Relaxed structures: Pnnm CaCl2(010) on Fd-3m Si(111)

5 cells of CaCl2(010) on 10 of Si(111), with [102] along [2-31]; the film is strained by +1.7% and −2.3% in the plane and +0.3% along its normal. The learned potential PET-MAD placed the film on the substrate, for up to three pairs of terminations. DFT then relaxed up to 6 Å on each side of the interface, with the rest of the substrate held and the rest of the film rigid, and the same atoms of each slab alone.

The interface (30 Ca, 60 Cl, 10 H and 160 Si atoms), relaxed in r2SCAN+rVV10:
260
Lattice="-1.9202 9.9774 0 -11.5209 -6.6516 0 0 0 60.48" pbc="T T F"
H -11.509 -6.646 7.915
H -9.589 -3.32 7.915
H -5.749 -3.32 7.915
H -11.509 0.006 7.915
H -7.669 0.006 7.915
H -3.829 0.006 7.915
H -9.589 3.332 7.915
H -5.749 3.332 7.915
H -1.909 3.332 7.915
H -3.829 6.657 7.915
Si -11.512 -6.648 9.409
Si -9.592 -3.322 9.409
Si -5.752 -3.322 9.409
Si -11.512 0.004 9.409
Si -7.672 0.004 9.409
Si -3.832 0.004 9.409
Si -9.592 3.33 9.409
Si -5.752 3.33 9.409
Si -1.911 3.33 9.409
Si -3.832 6.656 9.409
Si -11.513 -2.215 10.165
Si -7.673 -2.215 10.165
Si -9.593 1.111 10.165
Si -5.753 1.111 10.165
Si -1.913 1.111 10.165
Si -11.513 4.437 10.165
Si -7.673 4.437 10.165
Si -3.833 4.437 10.165
Si -5.753 7.763 10.165
Si -1.913 7.763 10.165
Si -11.512 -2.214 12.514
Si -7.671 -2.214 12.514
Si -9.591 1.112 12.514
Si -5.751 1.112 12.514
Si -1.911 1.112 12.514
Si -11.512 4.438 12.514
Si -7.671 4.438 12.514
Si -3.831 4.438 12.514
Si -5.751 7.764 12.514
Si -1.911 7.764 12.514
Si -11.511 -4.431 13.294
Si -9.591 -1.106 13.294
Si -5.751 -1.106 13.294
Si -11.511 2.22 13.294
Si -7.671 2.22 13.294
Si -3.831 2.22 13.294
Si -9.591 5.546 13.294
Si -5.751 5.546 13.294
Si -1.911 5.546 13.294
Si -3.831 8.872 13.294
Si -11.521 -4.434 15.641
Si -7.681 -4.434 15.641
Si -9.601 -1.109 15.641
Si -5.76 -1.109 15.641
Si -1.92 -1.109 15.641
Si -11.521 2.217 15.641
Si -7.681 2.217 15.641
Si -3.84 2.217 15.641
Si -5.76 5.543 15.641
Si -1.92 5.543 15.641
Si -9.601 -3.326 16.424
Si -5.76 -3.326 16.424
Si -11.521 0 16.424
Si -7.681 0 16.424
Si -3.84 0 16.424
Si 0 0 16.424
Si -9.601 3.326 16.424
Si -5.76 3.326 16.424
Si -1.92 3.326 16.424
Si -3.84 6.652 16.424
Si -9.601 -3.326 18.776
Si -5.76 -3.326 18.776
Si -11.521 0 18.776
Si -7.681 0 18.776
Si -3.84 0 18.776
Si 0 0 18.776
Si -9.601 3.326 18.776
Si -5.76 3.326 18.776
Si -1.92 3.326 18.776
Si -3.84 6.652 18.776
Si -9.601 -5.543 19.56
Si -11.521 -2.217 19.56
Si -7.681 -2.217 19.56
Si -3.84 -2.217 19.56
Si -9.601 1.109 19.56
Si -5.76 1.109 19.56
Si -1.92 1.109 19.56
Si -7.681 4.434 19.56
Si -3.84 4.434 19.56
Si -1.92 7.76 19.56
Si -9.601 -5.543 21.912
Si -11.521 -2.217 21.912
Si -7.681 -2.217 21.912
Si -3.84 -2.217 21.912
Si -9.601 1.109 21.912
Si -5.76 1.109 21.912
Si -1.92 1.109 21.912
Si -7.681 4.434 21.912
Si -3.84 4.434 21.912
Si -1.92 7.76 21.912
Si -11.521 -4.434 22.696
Si -7.681 -4.434 22.696
Si -9.601 -1.109 22.696
Si -5.76 -1.109 22.696
Si -1.92 -1.109 22.696
Si -11.521 2.217 22.696
Si -7.681 2.217 22.696
Si -3.84 2.217 22.696
Si -5.76 5.543 22.696
Si -1.92 5.543 22.696
Si -11.521 -4.434 25.047
Si -7.681 -4.434 25.047
Si -9.601 -1.109 25.047
Si -5.76 -1.109 25.047
Si -1.92 -1.109 25.047
Si -11.521 2.217 25.047
Si -7.681 2.217 25.047
Si -3.84 2.217 25.047
Si -5.76 5.543 25.047
Si -1.92 5.543 25.047
Si -9.601 -3.326 25.831
Si -5.76 -3.326 25.831
Si -11.521 0 25.831
Si -7.681 0 25.831
Si -3.84 0 25.831
Si 0 0 25.831
Si -9.601 3.326 25.831
Si -5.76 3.326 25.831
Si -1.92 3.326 25.831
Si -3.84 6.652 25.831
Si -11.511 -6.643 28.172
Si -9.612 -3.327 28.189
Si -5.754 -3.305 28.195
Si -11.507 -0.01 28.185
Si -7.696 -0.016 28.173
Si -3.837 -0.017 28.186
Si -9.618 3.335 28.196
Si -5.77 3.318 28.187
Si -1.908 3.35 28.194
Si -3.852 6.657 28.187
Si -5.768 1.081 28.938
Si -1.92 1.119 28.921
Si -1.915 7.761 28.92
Si -9.616 -5.532 29.008
Si -11.511 -2.213 29.028
Si -7.693 -2.225 28.98
Si -9.595 1.115 28.967
Si -7.685 4.447 28.955
Si -3.854 4.436 28.962
Si -5.747 7.76 29.034
Si -7.705 -2.137 31.331
Si -9.658 1.031 31.313
Si -5.792 0.967 31.29
Si -1.814 1.179 31.268
Si -7.637 4.484 31.313
Si -3.952 4.498 31.333
Si -1.824 7.811 31.261
Si -9.714 -5.587 31.373
Si -11.451 -2.255 31.405
Si -3.906 -2.24 31.427
Si -3.864 2.188 31.815
Si -7.74 -4.422 31.898
Si -1.889 -1.084 31.907
Si -7.699 2.202 31.879
Si -1.918 5.554 31.901
Si -9.592 -1.106 32.336
Si -11.469 2.197 32.254
Si -11.538 -4.416 32.384
Si -5.801 -1.154 32.353
Si -5.809 5.557 32.397
Cl -7.741 -4.435 34.092
Cl -3.972 2.041 34.085
Cl -7.557 2.246 34.054
Cl -2.013 5.734 34.094
Cl -1.562 -0.874 34.168
Ca -5.657 -2.828 34.9
Ca -8.778 -0.076 35.048
Ca -1.406 1.863 35.107
Ca -12.209 2.316 35.083
Ca -4.486 4.586 35.088
Cl -6.482 -0.655 36.33
Cl -5.323 6.788 36.313
Cl -10.646 -5.34 36.359
Cl -9.885 1.957 36.458
Cl -2.405 3.827 36.674
Cl -10.195 -1.638 36.917
Cl -5.938 3.139 37.05
Cl -2.783 0.436 37.158
Cl -1.76 7.679 37.169
Cl -8.831 5.87 37.259
Ca -9.415 -3.864 38.334
Ca -5.223 0.8 38.319
Ca -8.343 3.43 38.317
Ca -12.517 -1.249 38.383
Ca -4.123 8.091 38.412
Cl -11.948 -3.634 39.441
Cl -4.652 -1.638 39.441
Cl -7.724 1.023 39.441
Cl -10.796 3.683 39.441
Cl -3.5 5.679 39.441
Cl -8.299 -2.639 40.509
Cl -11.371 0.022 40.509
Cl -4.074 2.017 40.509
Cl -7.146 4.678 40.509
Cl -2.922 9.334 40.509
Ca -5.804 -2.873 41.596
Ca -8.876 -0.213 41.596
Ca -1.579 1.783 41.596
Ca -11.948 2.448 41.596
Ca -4.652 4.443 41.596
Cl -10.603 -5.101 42.682
Cl -6.378 -0.445 42.682
Cl -9.45 2.215 42.682
Cl -2.154 4.211 42.682
Cl -5.226 6.871 42.682
Cl -10.028 -1.439 43.757
Cl -2.732 0.556 43.757
Cl -5.804 3.217 43.757
Cl -8.876 5.878 43.757
Cl -1.58 7.873 43.757
Ca -9.453 -3.867 44.842
Ca -12.525 -1.206 44.842
Ca -5.228 0.789 44.842
Ca -8.3 3.45 44.842
Ca -4.076 8.106 44.842
Cl -11.948 -3.634 45.93
Cl -4.652 -1.638 45.93
Cl -7.724 1.023 45.93
Cl -10.796 3.683 45.93
Cl -3.5 5.679 45.93
Cl -8.299 -2.639 46.998
Cl -11.371 0.022 46.998
Cl -4.074 2.017 46.998
Cl -7.146 4.678 46.998
Cl -2.922 9.334 46.998
Ca -5.805 -2.87 48.077
Ca -8.877 -0.209 48.077
Ca -1.581 1.786 48.077
Ca -11.95 2.451 48.077
Ca -4.653 4.447 48.077
Cl -10.56 -5.044 49.069
Cl -6.336 -0.388 49.069
Cl -9.408 2.273 49.069
Cl -2.111 4.268 49.069
Cl -5.184 6.929 49.069
Cl -9.929 -1.348 50.323
Cl -2.632 0.647 50.323
Cl -13.001 1.313 50.323
Cl -5.704 3.308 50.323
Cl -8.777 5.969 50.323
Ca -9.464 -3.91 51.267
Ca -12.536 -1.249 51.267
Ca -5.24 0.747 51.267
Ca -8.312 3.407 51.267
Ca -4.088 8.063 51.267
Cl -11.705 -3.393 52.566
Cl -4.409 -1.398 52.566
Cl -7.481 1.263 52.566
Cl -10.553 3.923 52.566
Cl -3.256 5.919 52.566

The strained slab of Pnnm CaCl2(010) alone (30 Ca and 60 Cl atoms), relaxed in r2SCAN+rVV10:
90
Lattice="-1.9202 9.9774 0 -11.5209 -6.6516 0 0 0 32" pbc="T T F"
Cl -8.079 -2.385 6.658
Cl -0.787 -0.392 6.667
Cl -11.153 0.271 6.662
Cl -3.856 2.265 6.663
Cl -6.927 4.932 6.656
Ca -5.835 -2.899 7.948
Ca -1.609 1.76 7.948
Ca -8.907 -0.237 7.951
Ca -11.979 2.423 7.95
Ca -4.684 4.416 7.95
Cl -10.519 -4.987 8.885
Cl -6.296 -0.332 8.887
Cl -9.364 2.331 8.884
Cl -2.073 4.325 8.887
Cl -5.145 6.982 8.89
Cl -2.704 0.625 10.149
Cl -8.851 5.946 10.147
Cl -1.553 7.943 10.149
Cl -10 -1.367 10.151
Cl -5.774 3.285 10.153
Ca -9.473 -3.85 11.137
Ca -12.547 -1.191 11.138
Ca -5.248 0.804 11.137
Ca -8.321 3.464 11.138
Ca -4.097 8.12 11.138
Cl -11.966 -3.62 12.218
Cl -4.669 -1.624 12.218
Cl -7.742 1.036 12.218
Cl -10.814 3.697 12.218
Cl -3.517 5.692 12.218
Cl -8.316 -2.625 13.287
Cl -11.388 0.035 13.287
Cl -4.092 2.031 13.287
Cl -7.164 4.691 13.287
Cl -2.939 9.348 13.287
Ca -5.821 -2.86 14.373
Ca -8.893 -0.199 14.373
Ca -1.597 1.796 14.373
Ca -11.965 2.462 14.373
Ca -4.669 4.457 14.373
Cl -10.62 -5.088 15.46
Cl -6.396 -0.432 15.46
Cl -9.468 2.229 15.46
Cl -2.171 4.224 15.46
Cl -5.244 6.885 15.46
Cl -10.046 -1.426 16.534
Cl -2.749 0.57 16.534
Cl -5.821 3.231 16.534
Cl -8.894 5.891 16.534
Cl -1.597 7.887 16.534
Ca -9.47 -3.853 17.619
Ca -12.542 -1.193 17.619
Ca -5.246 0.803 17.619
Ca -8.318 3.463 17.619
Ca -4.094 8.12 17.619
Cl -11.966 -3.62 18.707
Cl -4.669 -1.624 18.707
Cl -7.742 1.036 18.707
Cl -10.814 3.697 18.707
Cl -3.517 5.692 18.707
Cl -8.316 -2.625 19.776
Cl -11.388 0.035 19.776
Cl -4.092 2.031 19.776
Cl -7.164 4.691 19.776
Cl -2.939 9.348 19.776
Ca -5.823 -2.856 20.855
Ca -8.895 -0.196 20.855
Ca -1.598 1.8 20.855
Ca -11.967 2.465 20.855
Ca -4.67 4.46 20.855
Cl -10.578 -5.031 21.846
Cl -6.353 -0.375 21.846
Cl -9.425 2.286 21.846
Cl -2.129 4.282 21.846
Cl -5.201 6.942 21.846
Cl -9.946 -1.334 23.1
Cl -2.649 0.661 23.1
Cl -13.018 1.326 23.1
Cl -5.722 3.322 23.1
Cl -8.794 5.982 23.1
Ca -9.482 -3.896 24.044
Ca -12.554 -1.235 24.044
Ca -5.257 0.76 24.044
Ca -8.329 3.421 24.044
Ca -4.105 8.077 24.044
Cl -11.722 -3.38 25.344
Cl -4.426 -1.384 25.344
Cl -7.498 1.277 25.344
Cl -10.57 3.937 25.344
Cl -3.274 5.933 25.344
